Relaxed structures: R-3m Sr3V2O8(0001) on P63/mmc BaNiO3(10-10)

2 cells of Sr3V2O8(0001) on 2 of BaNiO3(10-10), with [1-210] along [1-210]; the film is strained by +0.7% and −1.4% in the plane and +0.4% along its normal. The learned potential PET-MAD placed the film on the substrate, for up to three pairs of terminations. DFT then relaxed up to 6 Å on each side of the interface, with the rest of the substrate held and the rest of the film rigid, and the same atoms of each slab alone.

The interface (20 Ba, 20 Ni, 108 O, 18 Sr and 12 V atoms), relaxed in r2SCAN+rVV10:
178
Lattice="0 5.6156 0 -9.5271 0 0 0 0 56" pbc="T T F"
O -5.953 0.001 6.598
O -1.189 0.001 6.598
Ba -5.957 2.812 6.606
Ba -1.194 2.812 6.606
O -8.333 1.274 7.327
O -3.569 1.274 7.327
O -8.333 4.341 7.329
O -3.57 4.341 7.329
Ni -9.518 0.002 8.009
Ni -7.149 0.001 8.01
Ni -4.755 0.002 8.009
Ni -2.386 0.001 8.01
O -5.951 1.259 8.741
O -1.187 1.259 8.741
O -5.951 4.358 8.74
O -1.188 4.358 8.74
O -8.332 0.002 9.477
O -3.568 0.002 9.477
Ba -8.339 2.808 9.717
Ba -3.576 2.808 9.717
Ba -5.954 0 11.314
Ba -1.191 0 11.314
O -5.954 2.808 11.493
O -1.191 2.808 11.493
O -8.336 1.559 12.214
O -3.573 1.559 12.214
O -8.336 4.057 12.214
O -3.573 4.057 12.214
Ni -7.145 2.808 12.935
Ni -4.763 2.808 12.935
Ni -2.382 2.808 12.935
Ni 0 2.808 12.935
O -5.954 1.559 13.656
O -1.191 1.559 13.656
O -5.954 4.057 13.656
O -1.191 4.057 13.656
O -8.336 2.808 14.377
O -3.573 2.808 14.377
Ba -8.336 0 14.556
Ba -3.573 0 14.556
Ba -5.954 2.808 16.177
Ba -1.191 2.808 16.177
O -5.954 0 16.356
O -1.191 0 16.356
O -8.336 1.249 17.077
O -3.573 1.249 17.077
O -8.336 4.367 17.077
O -3.573 4.367 17.077
Ni -7.145 0 17.798
Ni -4.763 0 17.798
Ni -2.382 0 17.798
Ni 0 0 17.798
O -5.954 1.249 18.519
O -1.191 1.249 18.519
O -5.954 4.367 18.519
O -1.191 4.367 18.519
O -8.336 0 19.24
O -3.573 0 19.24
Ba -8.336 2.808 19.419
Ba -3.573 2.808 19.419
Ba -5.954 0 21.04
Ba -1.191 0 21.04
O -5.954 2.808 21.219
O -1.191 2.808 21.219
O -8.336 1.559 21.94
O -3.573 1.559 21.94
O -8.336 4.057 21.94
O -3.573 4.057 21.94
Ni -7.145 2.808 22.661
Ni -4.763 2.808 22.661
Ni -2.382 2.808 22.661
Ni 0 2.808 22.661
O -5.954 1.559 23.382
O -1.191 1.559 23.382
O -5.954 4.057 23.382
O -1.191 4.057 23.382
O -8.336 2.808 24.103
O -3.573 2.808 24.103
Ba -8.336 0.003 24.289
Ba -3.573 5.612 24.289
Ba -5.966 2.799 25.903
Ba -1.203 2.815 25.903
O -1.254 0.008 26.098
O -6.017 5.605 26.098
O -3.62 1.21 26.817
O -8.363 1.275 26.812
O -3.599 4.338 26.812
O -8.384 4.404 26.816
Ni -0.047 0.028 27.527
Ni -4.811 5.585 27.527
Ni -7.186 0.025 27.551
Ni -2.422 5.588 27.551
O -5.966 1.228 28.274
O -1.248 1.26 28.28
O -6.012 4.353 28.279
O -1.202 4.385 28.273
O -8.412 0.054 28.939
O -3.648 5.558 28.939
Ba -3.562 2.68 29.105
Ba -8.326 2.933 29.105
Sr -0.604 0.502 30.774
Sr -5.368 5.108 30.774
O -2.329 2.15 31.327
O -7.093 3.461 31.326
O -7.554 0.725 31.43
O -2.791 4.885 31.43
O -5.007 1.708 31.672
O -0.243 3.902 31.672
V -6.643 2.002 32.094
V -1.879 3.608 32.094
O -0.488 0.975 33.28
O -5.254 4.63 33.277
Sr -3.358 1.083 33.511
Sr -8.122 4.529 33.512
O -6.943 2.054 33.756
O -2.179 3.554 33.757
V -0.326 1.42 34.922
V -5.09 4.188 34.92
O -4.438 2.651 35.354
O -9.202 2.959 35.351
O -8.897 0.183 35.609
O -1.874 1.267 35.614
O -6.638 4.341 35.614
O -4.132 5.427 35.601
Sr -6.638 1.406 36.118
Sr -1.875 4.214 36.118
Sr -3.464 1.387 37.55
Sr -8.228 4.195 37.55
O -8.224 1.418 38.139
O -1.074 2.784 38.147
O -3.46 4.226 38.139
O -5.838 5.592 38.147
O -5.863 2.805 38.153
O -1.099 5.613 38.153
V -0.289 1.39 38.744
V -5.053 4.197 38.744
O -3.482 1.403 39.964
O -8.246 4.211 39.964
Sr -6.64 1.395 40.205
Sr -1.877 4.203 40.205
O -0.266 1.387 40.446
O -5.029 4.194 40.446
V -3.461 1.4 41.666
V -8.225 4.208 41.666
O -2.672 0.008 42.263
O -5.054 1.361 42.268
O -7.436 2.816 42.263
O -2.655 2.794 42.258
O -0.29 4.169 42.268
O -7.418 5.601 42.258
Sr -0.287 1.406 42.86
Sr -5.051 4.214 42.86
Sr -6.64 1.387 44.292
Sr -1.876 4.195 44.292
O -4.197 2.764 44.758
O -8.96 5.572 44.758
O -4.321 0 44.919
O -1.842 1.286 44.912
O -9.084 2.807 44.919
O -6.605 4.093 44.912
V -3.458 1.383 45.431
V -8.222 4.19 45.431
O -6.932 1.518 46.708
O -2.169 4.326 46.708
Sr -0.116 1.202 46.969
Sr -4.879 4.01 46.969
O -3.562 1.609 47.112
O -8.325 4.417 47.112
V -6.63 1.333 48.381
V -1.867 4.141 48.381
O -5.521 0.089 48.751
O -0.758 2.897 48.751
O -1.288 0.007 48.994
O -6.052 2.815 48.994
O -8.109 0.998 49.147
O -3.345 3.806 49.147
Sr -3.426 1.305 49.395
Sr -8.19 4.113 49.395

The strained slab of R-3m Sr3V2O8(0001) alone (48 O, 18 Sr and 12 V atoms), relaxed in r2SCAN+rVV10:
78
Lattice="0 5.6156 0 -9.5271 0 0 0 0 32" pbc="T T F"
Sr -0.17 1.42 6.842
Sr -5.36 4.232 6.797
O -7.372 0.129 7.143
O -0.427 4.509 7.112
O -3.129 5.138 7.103
O -5.108 1.725 7.166
O -7.566 2.869 7.449
O -2.247 2.482 7.551
V -1.94 4.144 7.813
V -6.633 1.498 7.867
O -0.008 1.265 9.127
O -5.078 4.265 9.092
Sr -3.583 1.123 9.237
Sr -8.361 4.473 9.29
O -6.446 1.234 9.536
O -1.829 4.508 9.486
V -0.278 1.443 10.793
V -5.088 4.156 10.787
O -1.919 1.465 11.247
O -4.336 2.72 11.318
O -9.089 2.899 11.319
O -6.697 4.179 11.342
O -4.239 5.502 11.414
O -9.017 0.1 11.489
Sr -6.65 1.404 11.934
Sr -1.886 4.212 11.934
Sr -3.475 1.385 13.366
Sr -8.239 4.193 13.366
O -8.235 1.416 13.954
O -5.874 2.803 13.968
O -1.085 2.782 13.963
O -3.471 4.223 13.954
O -5.849 5.59 13.963
O -1.111 5.611 13.968
V -0.301 1.388 14.559
V -5.064 4.195 14.559
O -3.493 1.401 15.779
O -8.257 4.209 15.779
Sr -6.652 1.393 16.02
Sr -1.888 4.201 16.02
O -0.277 1.385 16.261
O -5.04 4.192 16.261
V -3.472 1.398 17.481
V -8.236 4.205 17.481
O -2.683 0.006 18.078
O -5.065 1.359 18.084
O -7.447 2.814 18.078
O -2.666 2.792 18.074
O -0.301 4.167 18.084
O -7.429 5.599 18.074
Sr -0.298 1.404 18.676
Sr -5.062 4.212 18.676
Sr -6.651 1.385 20.108
Sr -1.888 4.193 20.108
O -4.208 2.762 20.574
O -8.971 5.569 20.574
O -1.853 1.284 20.727
O -9.095 2.805 20.735
O -6.616 4.091 20.727
O -4.332 5.613 20.735
V -3.469 1.381 21.247
V -8.233 4.188 21.247
O -6.943 1.516 22.524
O -2.18 4.324 22.524
Sr -0.127 1.2 22.784
Sr -4.89 4.008 22.784
O -3.573 1.607 22.927
O -8.336 4.415 22.927
V -6.642 1.331 24.196
V -1.878 4.138 24.196
O -5.532 0.087 24.567
O -0.769 2.895 24.567
O -1.299 0.005 24.809
O -6.063 2.813 24.809
O -8.12 0.996 24.962
O -3.356 3.804 24.962
Sr -3.438 1.303 25.21
Sr -8.201 4.111 25.21
